Relaxed structures from a DFT study of a regular Ge-Ge bond near the interface of GeO2 on Ge(001)

They can include metastable forms and reference structures, such as a clean host or a free molecule. Learned potentials proposed many of the starting structures, and made any amorphous part.

A reaction's end (FGe124H7O63), relaxed in r2SCAN:
195
Lattice="11.3532 0 0 0 11.3532 0 0.4811 -0.3806 28.5721" pbc="T T T"
O 4.984 4.843 0.109
H 4.336 9.28 0.063
O 5.776 0.572 0.593
O 3.148 2.825 0.823
O 8.564 8.225 0.789
H 11.129 5.425 1.015
Ge 7.202 1.366 1.319
Ge 2.02 7.435 1.295
Ge 9.749 9.469 1.313
Ge 1.958 1.648 1.447
Ge 4.266 4.029 1.512
Ge 10.168 4.358 1.537
Ge 3.851 9.166 1.49
Ge 7.438 7.109 1.661
Ge 0.181 8.394 2.659
Ge 3.04 11.176 2.709
Ge 8.59 11.184 2.652
Ge 0.166 2.747 2.759
Ge 5.904 2.79 2.829
Ge 2.93 5.63 2.752
Ge 5.721 8.352 2.861
Ge 8.728 5.595 3.03
Ge 10.056 1.258 4.091
Ge 4.476 1.255 4.156
Ge 1.537 4.194 4.197
Ge 1.508 9.876 4.151
Ge 7.173 9.856 4.175
Ge 7.245 4.166 4.319
Ge 4.382 6.904 4.281
Ge 10.203 7.044 4.268
Ge 3.007 2.72 5.533
Ge 8.691 2.684 5.603
Ge 2.944 8.417 5.582
Ge 8.663 8.453 5.571
Ge 0.097 11.25 5.592
Ge 5.798 5.54 5.716
Ge 0.184 5.579 5.686
Ge 5.835 11.254 5.658
Ge 1.555 1.327 6.968
Ge 10.085 4.134 7.032
Ge 7.258 7.021 7.012
Ge 4.385 9.819 7.017
Ge 10.051 9.841 7.047
Ge 7.264 1.307 7.059
Ge 4.379 4.095 7.068
Ge 1.589 6.999 7.075
Ge 2.961 -0.096 8.398
Ge 0.163 2.726 8.436
Ge 8.652 5.575 8.415
Ge 5.826 8.414 8.437
Ge 8.652 -0.108 8.488
Ge 5.829 2.709 8.47
Ge 2.99 5.555 8.48
Ge 11.48 8.403 8.451
Ge 7.242 4.176 9.848
Ge 1.57 9.83 9.831
Ge 4.376 1.291 9.853
Ge 10.093 1.317 9.866
Ge 1.558 4.131 9.89
Ge 4.433 6.982 9.867
Ge 10.055 6.973 9.867
Ge 7.22 9.823 9.899
Ge 8.678 2.777 11.246
Ge 3.009 8.428 11.246
Ge 5.758 -0.124 11.29
Ge 11.507 -0.131 11.251
Ge 2.994 2.711 11.304
Ge 5.825 5.559 11.296
Ge 11.474 5.553 11.28
Ge 8.642 8.386 11.305
Ge 7.186 1.381 12.588
Ge 1.581 6.997 12.617
Ge 1.57 1.245 12.688
Ge 10.075 4.148 12.74
Ge 4.405 4.152 12.73
Ge 7.206 6.978 12.74
Ge 10.112 9.807 12.682
Ge 4.364 9.819 12.768
Ge 8.615 -0.044 13.909
Ge 5.816 2.711 14.14
Ge 11.545 2.676 14.082
Ge 2.951 5.604 14.078
Ge 11.581 8.373 14.096
Ge 2.909 -0.153 14.219
Ge 8.646 5.586 14.152
Ge 5.778 8.391 14.185
Ge 10.067 1.223 15.395
Ge 7.299 9.902 15.383
Ge 1.591 4.13 15.477
Ge 10.151 6.981 15.507
Ge 4.394 1.25 15.56
Ge 7.231 4.152 15.574
Ge 4.262 7.012 15.621
Ge 1.541 9.729 15.731
Ge 9.158 8.926 16.604
Ge 8.946 2.888 16.776
Ge 10.902 10.741 16.758
Ge 5.901 -0.15 16.854
Ge 3.288 3.022 16.885
Ge 11.317 5.293 16.851
Ge 5.612 5.445 16.89
O 10.066 4.123 17.319
Ge 2.967 8.367 17.314
O 4.493 4.191 17.489
H 6.557 0.949 17.675
H 0.58 5.661 18.177
O 6.291 6.43 18.206
O 8.48 8.443 18.168
O 10.99 0.159 18.368
O 8.514 2.186 18.39
O 2.526 2.44 18.377
Ge 4.708 9.741 18.408
H 8.412 0.673 18.567
O 2.167 7.34 18.608
F 8.28 11.071 18.613
O 3.947 11.087 19.274
O 10.757 7.324 19.465
O 6.772 3.962 19.567
O 5.579 8.789 19.64
O 1.175 9.626 19.646
Ge 9.271 8.254 19.705
Ge 6.378 7.235 19.762
Ge 1.035 7.896 19.845
Ge 8.27 3.096 19.879
Ge 11.163 10.698 19.899
Ge 2.633 2.968 20.036
O 9.665 4.069 20.209
O 3.865 4.184 20.246
O 1.144 3.78 20.426
O 7.973 7.416 20.512
O 9.821 9.724 20.494
Ge 5.51 4.443 20.717
Ge 3.984 0.245 20.93
O 11.61 0.605 20.984
O 5.626 6.168 20.954
O 2.9 1.599 21.083
O 8.049 1.958 21.179
O 5.619 0.71 21.343
Ge 11.009 3.893 21.318
O 1.348 7.529 21.53
O 3.509 10.248 21.917
Ge 6.571 1.939 22.125
O 5.874 3.548 22.178
O 10.956 5.377 22.189
O 10.723 2.681 22.529
Ge 11.287 1.036 22.639
O 5.702 8.435 22.593
Ge 0.481 6.715 22.832
O 10.078 -0.038 23.236
Ge 4.437 9.517 23.197
O 3.407 2.849 23.631
O 10.489 7.561 23.627
O 1.319 0.951 23.703
O 7.735 6.449 23.717
O 6.985 1.559 23.76
Ge 6.145 7.204 23.788
H 3.92 3.557 24.04
O 4.706 6.164 23.995
O 1.738 6.255 23.965
O 3.245 8.644 24.13
O 5.037 10.852 24.156
Ge 2.103 2.228 24.606
Ge 9.269 6.745 24.623
Ge 3.225 6.96 24.594
O 7.937 10.38 24.629
Ge 6.574 0.124 24.661
Ge 9.546 -0.272 24.892
O 0.958 3.516 24.87
O 10.047 5.26 25.136
O 6.059 8.267 25.193
O 10.485 9.782 25.562
H 9.545 0.992 25.726
O 2.802 1.525 26.045
Ge 11.249 4.312 25.989
O 8.761 7.649 26.05
O 6.427 0.69 26.311
O 3.126 6.747 26.33
Ge 7.117 8.028 26.55
O 1.706 10.179 26.483
O 10.385 3.016 26.808
O 0.457 7.72 26.912
Ge 11.529 9.44 26.892
Ge 2.657 0.145 27.089
O 0.902 5.095 27.199
O 6.405 6.614 27.28
Ge 1.748 6.634 27.437
O 6.926 9.467 27.528
O 4.201 10.763 27.464
Ge 5.939 10.94 27.565
O 8.1 4.34 27.657
Ge 9.346 3.225 28.219
Ge 6.939 5.412 28.442
O 10.805 9.912 28.419
O 1.773 0.635 28.517
O 8.602 1.646 28.522

A reaction's end (FGe124H7O63), relaxed in r2SCAN:
195
Lattice="11.3532 0 0 0 11.3532 0 0.4811 -0.3806 28.5721" pbc="T T T"
O 4.99 4.844 0.105
H 4.345 9.293 0.057
O 5.785 0.567 0.582
O 3.149 2.826 0.826
O 8.573 8.238 0.782
H 11.141 5.427 1.005
Ge 7.206 1.371 1.306
Ge 2.029 7.443 1.283
Ge 9.756 9.484 1.303
Ge 1.965 1.653 1.472
Ge 4.271 4.032 1.507
Ge 10.177 4.362 1.522
Ge 3.859 9.177 1.483
Ge 7.444 7.119 1.646
Ge 0.192 8.406 2.647
Ge 8.599 11.195 2.646
Ge 2.939 5.639 2.744
Ge 3.056 11.181 2.716
Ge 0.172 2.761 2.761
Ge 5.912 2.794 2.821
Ge 5.731 8.361 2.85
Ge 8.736 5.601 3.011
Ge 10.067 1.268 4.086
Ge 1.52 9.882 4.148
Ge 4.495 1.259 4.156
Ge 1.548 4.205 4.192
Ge 7.184 9.861 4.165
Ge 7.259 4.174 4.307
Ge 4.395 6.912 4.27
Ge 10.212 7.048 4.25
Ge 3.02 2.726 5.523
Ge 8.705 2.694 5.595
Ge 2.959 8.424 5.575
Ge 8.674 8.453 5.556
Ge 0.113 11.263 5.586
Ge 5.813 5.549 5.704
Ge 0.195 5.59 5.676
Ge 5.854 11.256 5.655
Ge 1.578 1.336 6.968
Ge 7.287 1.31 7.049
Ge 10.103 4.141 7.024
Ge 7.27 7.028 7.009
Ge 4.4 9.824 7.013
Ge 10.064 9.843 7.021
Ge 4.394 4.101 7.051
Ge 1.601 7.006 7.062
Ge 2.989 -0.087 8.402
Ge 0.184 2.735 8.433
Ge 5.846 2.712 8.447
Ge 8.672 5.582 8.408
Ge 0.148 8.426 8.428
Ge 5.835 8.419 8.439
Ge 3.004 5.561 8.461
Ge 8.67 11.235 8.47
Ge 10.132 1.285 9.839
Ge 7.261 4.166 9.824
Ge 10.072 7.008 9.837
Ge 1.595 9.832 9.825
Ge 4.412 1.306 9.855
Ge 1.582 4.149 9.886
Ge 4.434 6.981 9.863
Ge 7.224 9.839 9.896
Ge 8.697 2.728 11.186
Ge 11.505 5.614 11.244
Ge 0.2 -0.133 11.261
Ge 5.782 -0.105 11.316
Ge 3.025 2.722 11.298
Ge 5.836 5.545 11.265
Ge 3.019 8.433 11.256
Ge 8.655 8.407 11.288
Ge 7.249 1.374 12.624
Ge 10.104 4.135 12.591
Ge 1.639 1.238 12.699
Ge 4.436 4.152 12.734
Ge 1.585 7.032 12.659
Ge 7.206 6.977 12.684
Ge 10.132 9.814 12.678
Ge 4.369 9.83 12.781
Ge 8.706 -0.037 13.968
Ge 0.267 2.778 13.959
Ge 8.616 5.473 13.984
Ge 2.997 5.632 14.079
Ge 11.519 8.377 14.147
Ge 5.855 2.707 14.156
Ge 5.808 8.398 14.153
Ge 2.937 -0.16 14.305
Ge 10.092 1.49 15.303
Ge 1.675 4.108 15.445
Ge 10.109 6.739 15.356
Ge 7.38 9.839 15.366
Ge 4.538 1.203 15.631
Ge 7.209 4.228 15.563
Ge 4.248 7.092 15.62
Ge 1.407 9.799 15.823
Ge 9.049 8.527 16.529
Ge 8.912 2.997 16.783
Ge 11.362 5.236 16.784
H 10.464 9.121 16.777
Ge 11.097 0.046 16.94
Ge 3.383 3.005 16.857
Ge 5.603 5.534 16.898
Ge 6.037 11.088 16.937
Ge 2.883 8.397 17.325
O 10.158 4.086 17.381
F 9.396 10.952 17.372
O 4.513 4.241 17.457
H 6.873 0.622 17.855
H 0.605 5.794 18.048
O 8.32 8.392 18.138
O 8.463 2.205 18.31
O 2.607 2.452 18.345
O 6.268 6.416 18.285
Ge 4.651 9.725 18.422
O 11.416 0.585 18.601
O 2.143 7.292 18.595
O 3.901 -0.253 19.258
O 1.099 9.565 19.422
O 10.653 7.352 19.454
O 6.75 3.937 19.564
Ge 9.209 8.355 19.638
O 5.467 8.771 19.684
Ge 8.25 3.045 19.823
Ge 6.363 7.273 19.816
Ge 0.962 7.863 19.78
Ge 11.268 10.763 19.895
Ge 2.659 3.023 19.991
O 9.624 4.044 20.204
O 3.865 4.261 20.241
O 9.735 9.941 20.195
O 1.13 3.804 20.289
O 7.939 7.598 20.566
Ge 5.523 4.45 20.723
Ge 3.947 0.272 20.913
O 5.702 6.163 21.028
O 2.914 1.669 21.061
O 8.029 1.919 21.137
Ge 11.022 3.858 21.234
O 0.558 0.174 21.287
O 5.596 0.681 21.331
O 1.256 7.554 21.477
O 3.459 10.285 21.91
Ge 6.562 1.915 22.094
O 5.843 3.514 22.168
O 10.985 5.294 22.187
O 10.804 2.564 22.363
O 5.653 8.46 22.571
Ge 11.342 0.955 22.722
Ge 0.429 6.7 22.784
Ge 4.391 9.543 23.181
O 10.003 0.037 23.304
O 10.415 7.537 23.547
O 6.977 1.537 23.731
O 3.396 2.826 23.669
O 7.676 6.437 23.682
Ge 6.09 7.201 23.739
O 1.29 0.94 23.881
O 4.644 6.169 23.94
O 1.685 6.29 23.933
H 3.905 3.566 24.023
O 3.199 8.663 24.107
O 4.996 10.859 24.163
Ge 9.211 6.741 24.578
Ge 3.179 6.976 24.559
Ge 6.54 0.125 24.651
Ge 2.093 2.268 24.68
O 7.89 10.363 24.653
Ge 9.49 -0.277 24.946
O 0.944 3.57 24.853
O 10.008 5.274 25.117
O 5.997 8.242 25.163
O 10.47 9.771 25.55
H 9.464 0.942 25.842
Ge 11.22 4.345 25.974
O 8.715 7.658 26
O 2.778 1.621 26.154
O 6.393 0.708 26.298
O 3.101 6.742 26.294
Ge 7.071 8.03 26.508
O 1.681 10.242 26.464
O 10.376 3.032 26.788
O 0.465 7.755 26.917
Ge 11.524 9.47 26.884
Ge 2.639 0.181 27.117
O 0.862 5.127 27.195
O 6.385 6.619 27.271
Ge 1.741 6.648 27.425
O 6.889 9.469 27.49
O 4.18 10.782 27.474
Ge 5.921 10.952 27.552
O 8.104 4.356 27.65
Ge 9.347 3.234 28.206
Ge 6.937 5.424 28.43
O 10.789 9.938 28.409
O 8.6 1.657 28.507
O 1.759 0.61 28.567

A reaction's end (FGe124H7O63), relaxed in r2SCAN:
195
Lattice="11.3532 0 0 0 11.3532 0 0.4811 -0.3806 28.5721" pbc="T T T"
H 4.351 9.275 0.049
O 4.999 4.853 0.104
O 5.792 0.572 0.593
O 3.163 2.837 0.815
O 8.578 8.238 0.785
H 11.142 5.436 1.002
Ge 7.215 1.375 1.313
Ge 2.028 7.441 1.286
Ge 9.761 9.482 1.308
Ge 1.971 1.661 1.435
Ge 4.281 4.04 1.505
Ge 10.182 4.369 1.523
Ge 3.862 9.172 1.475
Ge 7.451 7.12 1.652
Ge 8.607 11.198 2.648
Ge 0.183 2.762 2.749
Ge 2.946 5.643 2.745
Ge 0.196 8.409 2.653
Ge 3.059 11.187 2.691
Ge 5.919 2.802 2.822
Ge 5.734 8.364 2.848
Ge 8.745 5.607 3.018
Ge 4.492 1.265 4.145
Ge 10.076 1.275 4.082
Ge 1.53 9.892 4.139
Ge 1.553 4.207 4.188
Ge 7.186 9.867 4.163
Ge 7.264 4.18 4.309
Ge 4.4 6.918 4.271
Ge 10.218 7.058 4.259
Ge 3.025 2.733 5.521
Ge 8.713 2.701 5.594
Ge 2.966 8.434 5.572
Ge 8.677 8.467 5.561
Ge 0.123 11.27 5.58
Ge 5.855 11.266 5.648
Ge 0.203 5.595 5.677
Ge 5.819 5.557 5.705
Ge 1.578 1.347 6.965
Ge 7.288 1.319 7.046
Ge 10.107 4.15 7.026
Ge 7.277 7.035 7.008
Ge 4.407 9.833 7.011
Ge 10.072 9.86 7.023
Ge 4.399 4.11 7.052
Ge 1.609 7.016 7.062
Ge 2.985 -0.081 8.392
Ge 0.189 2.75 8.436
Ge 5.85 2.722 8.449
Ge 8.673 5.588 8.411
Ge 5.851 8.433 8.436
Ge 11.492 8.422 8.428
Ge 8.691 -0.085 8.473
Ge 3.014 5.573 8.464
Ge 4.407 1.309 9.842
Ge 7.261 4.178 9.834
Ge 1.573 9.849 9.807
Ge 10.124 1.34 9.869
Ge 1.587 4.16 9.889
Ge 4.451 6.997 9.858
Ge 10.077 6.994 9.854
Ge 7.268 9.845 9.879
Ge 8.7 2.795 11.249
Ge 3 8.441 11.212
Ge 5.819 -0.094 11.264
Ge 11.539 -0.109 11.256
Ge 3.027 2.731 11.292
Ge 5.848 5.561 11.277
Ge 11.502 5.593 11.275
Ge 8.676 8.408 11.301
Ge 7.23 1.394 12.617
Ge 1.591 7.037 12.637
Ge 1.614 1.273 12.688
Ge 4.436 4.162 12.727
Ge 10.098 4.188 12.723
Ge 7.236 6.976 12.709
Ge 4.393 9.835 12.671
Ge 10.15 9.824 12.691
Ge 8.634 -0.075 13.944
Ge 11.549 2.702 14.052
Ge 2.955 5.6 14.061
Ge 5.712 8.343 14.078
Ge 0.282 8.449 14.144
Ge 3.06 -0.093 14.163
Ge 5.874 2.76 14.161
Ge 8.694 5.642 14.16
Ge 7.151 9.867 15.274
Ge 10.069 1.272 15.379
Ge 1.583 4.147 15.461
Ge 10.18 7.059 15.542
Ge 4.475 1.3 15.601
Ge 7.295 4.198 15.599
Ge 4.276 6.981 15.603
Ge 1.779 9.79 15.681
H 10.537 9.613 16.622
Ge 8.817 8.849 16.671
Ge 11.305 11.03 16.695
Ge 8.971 2.902 16.819
Ge 5.945 -0.16 16.879
Ge 3.278 3.037 16.869
Ge 11.331 5.324 16.858
Ge 5.624 5.447 16.916
O 10.115 4.131 17.34
Ge 3.036 8.343 17.331
O 4.487 4.195 17.469
F 8.753 10.449 17.582
H 6.835 0.743 17.721
O 8.412 7.974 18.149
H 0.626 5.684 18.172
O 11.171 0.306 18.34
O 6.042 6.468 18.301
O 8.482 2.19 18.368
O 2.525 2.447 18.36
Ge 4.741 9.733 18.436
O 2.149 7.367 18.606
O 3.928 11.069 19.271
O 6.756 3.982 19.582
O 10.746 7.301 19.562
O 1.111 9.63 19.637
Ge 9.228 8.187 19.684
O 5.63 8.839 19.698
Ge 6.355 7.247 19.843
Ge 11.117 10.735 19.816
Ge 8.246 3.069 19.853
Ge 1.027 7.905 19.863
Ge 2.614 2.97 20.023
O 9.625 4.065 20.222
O 3.848 4.185 20.25
O 9.666 9.812 20.203
O 1.113 3.765 20.397
O 7.948 7.445 20.612
Ge 5.493 4.444 20.734
Ge 3.955 0.241 20.925
O 11.53 0.576 20.982
O 5.623 6.162 21.037
O 2.854 1.583 21.054
O 8.022 1.947 21.169
O 5.588 0.703 21.341
Ge 10.985 3.885 21.303
O 1.37 7.537 21.541
O 3.483 10.247 21.92
Ge 6.552 1.928 22.118
O 5.839 3.528 22.187
O 10.97 5.368 22.18
O 10.708 2.68 22.526
Ge 11.231 1.024 22.632
O 5.683 8.437 22.589
Ge 0.482 6.709 22.826
O 10.015 -0.041 23.236
Ge 4.418 9.517 23.196
O 3.372 2.805 23.588
O 10.479 7.558 23.603
O 1.262 0.927 23.701
O 6.979 1.538 23.749
O 7.722 6.442 23.711
Ge 6.13 7.195 23.773
H 3.894 3.512 23.987
O 4.691 6.159 23.991
O 1.724 6.254 23.977
O 3.229 8.641 24.129
O 5.019 10.847 24.163
Ge 2.073 2.204 24.58
Ge 9.26 6.746 24.606
Ge 3.217 6.958 24.594
Ge 6.557 0.117 24.662
O 7.915 10.364 24.659
Ge 9.524 -0.28 24.903
O 0.958 3.517 24.856
O 10.046 5.267 25.127
O 6.042 8.257 25.18
O 10.5 9.787 25.548
H 9.528 0.98 25.742
O 2.787 1.508 26.016
Ge 11.249 4.314 25.972
O 8.757 7.661 26.028
O 6.411 0.7 26.308
O 3.123 6.754 26.332
Ge 7.112 8.036 26.529
O 1.719 10.159 26.5
O 10.388 3.018 26.794
O 11.798 7.718 26.921
Ge 11.528 9.439 26.888
Ge 2.653 0.147 27.084
O 0.903 5.093 27.186
O 6.412 6.622 27.273
Ge 1.743 6.633 27.434
O 6.919 9.472 27.514
O 4.198 10.782 27.485
O 8.113 4.351 27.65
Ge 5.939 10.948 27.565
Ge 9.357 3.232 28.208
Ge 6.952 5.423 28.433
O 10.801 9.926 28.41
O 1.771 0.66 28.506
O 8.61 1.655 28.513

A reaction's end (FGe124H7O63), relaxed in HSE06:
195
Lattice="11.3532 0 0 0 11.3532 0 0.4811 -0.3806 28.5721" pbc="T T T"
O 4.989 4.86 0.142
H 4.317 9.311 0.071
O 5.801 0.55 0.576
O 8.576 8.249 0.815
O 3.146 2.831 0.862
H 11.153 5.432 1.026
Ge 7.2 1.359 1.319
Ge 2.024 7.436 1.296
Ge 9.759 9.486 1.329
Ge 1.961 1.657 1.484
Ge 4.268 4.035 1.527
Ge 10.18 4.368 1.533
Ge 3.848 9.177 1.503
Ge 7.445 7.124 1.653
Ge 0.187 8.399 2.663
Ge 3.043 11.181 2.732
Ge 8.595 11.194 2.665
Ge 0.165 2.759 2.77
Ge 5.905 2.785 2.831
Ge 2.933 5.64 2.76
Ge 5.726 8.358 2.859
Ge 8.73 5.599 3.019
Ge 10.062 1.268 4.096
Ge 4.485 1.256 4.166
Ge 1.54 4.202 4.201
Ge 1.511 9.878 4.159
Ge 7.176 9.859 4.175
Ge 7.252 4.169 4.312
Ge 4.389 6.913 4.28
Ge 10.206 7.044 4.261
Ge 3.012 2.725 5.528
Ge 8.7 2.693 5.6
Ge 2.953 8.425 5.581
Ge 8.666 8.45 5.56
Ge 0.104 11.261 5.594
Ge 5.807 5.545 5.708
Ge 0.187 5.586 5.684
Ge 5.846 11.254 5.662
Ge 1.57 1.334 6.97
Ge 10.095 4.139 7.03
Ge 7.263 7.024 7.01
Ge 4.392 9.822 7.018
Ge 10.054 9.84 7.025
Ge 7.28 1.309 7.052
Ge 4.386 4.099 7.054
Ge 1.595 7.005 7.066
Ge 2.98 -0.088 8.403
Ge 0.176 2.732 8.434
Ge 5.838 2.711 8.447
Ge 8.664 5.582 8.409
Ge 5.828 8.416 8.439
Ge 11.491 8.423 8.428
Ge 2.996 5.558 8.462
Ge 8.661 11.232 8.472
Ge 10.123 1.283 9.837
Ge 7.252 4.165 9.822
Ge 10.064 7.007 9.837
Ge 1.585 9.831 9.822
Ge 4.403 1.305 9.852
Ge 1.574 4.146 9.886
Ge 4.426 6.979 9.859
Ge 7.215 9.836 9.895
Ge 8.688 2.726 11.18
Ge 11.498 5.612 11.241
Ge 3.009 8.432 11.248
Ge 0.19 -0.135 11.257
Ge 5.772 -0.108 11.309
Ge 3.016 2.721 11.296
Ge 5.824 5.543 11.26
Ge 8.646 8.405 11.286
Ge 7.237 1.373 12.611
Ge 10.098 4.131 12.585
Ge 1.631 1.235 12.693
Ge 4.425 4.152 12.731
Ge 1.579 7.031 12.651
Ge 7.195 6.975 12.675
Ge 10.124 9.813 12.673
Ge 4.356 9.83 12.77
Ge 8.692 -0.035 13.954
Ge 0.26 2.776 13.953
Ge 8.605 5.468 13.969
Ge 5.843 2.703 14.143
Ge 2.987 5.633 14.076
Ge 5.791 8.394 14.138
Ge 11.514 8.374 14.135
Ge 2.929 -0.161 14.294
Ge 10.081 1.486 15.291
Ge 10.1 6.74 15.334
Ge 7.356 9.841 15.341
Ge 1.664 4.108 15.443
Ge 7.202 4.218 15.543
Ge 4.522 1.208 15.62
Ge 4.244 7.093 15.615
Ge 1.405 9.795 15.803
Ge 9.035 8.534 16.489
H 10.454 9.146 16.671
Ge 8.906 2.997 16.774
Ge 11.346 5.241 16.771
Ge 11.088 0.028 16.91
Ge 3.374 3.009 16.856
Ge 5.607 5.527 16.878
Ge 6.025 11.095 16.918
Ge 2.881 8.407 17.313
O 10.132 4.105 17.356
O 4.515 4.24 17.427
F 9.395 10.938 17.353
H 6.874 0.628 17.824
H 0.592 5.813 18.028
O 8.348 8.402 18.108
O 8.454 2.212 18.297
O 2.614 2.461 18.348
O 6.314 6.392 18.251
Ge 4.655 9.726 18.407
O 11.42 0.56 18.561
O 2.128 7.316 18.576
O 3.936 11.087 19.276
O 10.664 7.38 19.435
O 1.111 9.579 19.453
O 6.771 3.932 19.574
Ge 9.218 8.368 19.611
O 5.479 8.739 19.627
Ge 8.263 3.036 19.816
Ge 6.382 7.256 19.774
Ge 0.966 7.878 19.775
Ge 11.271 10.776 19.881
Ge 2.674 3.009 19.997
O 9.651 4.006 20.197
O 3.887 4.236 20.23
O 9.747 9.947 20.172
O 1.148 3.769 20.327
O 7.948 7.601 20.522
Ge 5.537 4.445 20.714
Ge 3.979 0.262 20.924
O 5.712 6.158 20.983
O 2.956 1.66 21.057
O 8.035 1.919 21.132
O 0.531 0.246 21.247
Ge 11.03 3.845 21.247
O 5.617 0.685 21.349
O 1.241 7.552 21.467
O 3.493 10.286 21.927
Ge 6.58 1.921 22.097
O 5.864 3.516 22.156
O 10.999 5.296 22.168
O 10.801 2.576 22.396
O 5.653 8.441 22.581
Ge 11.361 0.97 22.722
Ge 0.43 6.699 22.776
Ge 4.411 9.534 23.197
O 10.073 0.002 23.32
O 10.416 7.512 23.554
O 6.981 1.55 23.735
O 3.409 2.88 23.701
O 7.675 6.424 23.683
Ge 6.091 7.184 23.741
O 1.327 0.978 23.853
O 4.646 6.165 23.949
O 1.697 6.304 23.909
H 3.916 3.611 24.064
O 3.228 8.656 24.127
O 5.034 10.844 24.166
Ge 9.207 6.722 24.575
Ge 3.182 6.97 24.561
O 7.912 10.393 24.646
Ge 6.559 0.14 24.655
Ge 2.111 2.288 24.688
Ge 9.514 -0.274 24.95
O 0.952 3.569 24.895
O 10.006 5.265 25.125
O 6.01 8.22 25.159
O 10.444 9.776 25.618
H 9.494 0.97 25.812
Ge 11.211 4.341 25.99
O 8.703 7.636 25.988
O 2.79 1.624 26.15
O 6.403 0.697 26.304
O 3.083 6.718 26.289
Ge 7.071 8.017 26.507
O 1.663 10.285 26.466
O 10.365 3.039 26.807
Ge 11.535 9.488 26.918
O 0.5 7.785 26.959
Ge 2.649 0.196 27.12
O 0.831 5.148 27.207
O 6.395 6.613 27.279
Ge 1.744 6.642 27.437
O 6.87 9.456 27.474
O 4.185 10.793 27.469
Ge 5.923 10.944 27.551
O 8.09 4.338 27.689
Ge 9.344 3.23 28.225
Ge 6.933 5.424 28.441
O 10.827 9.938 28.454
O 1.779 0.627 28.569
O 8.617 1.657 28.552
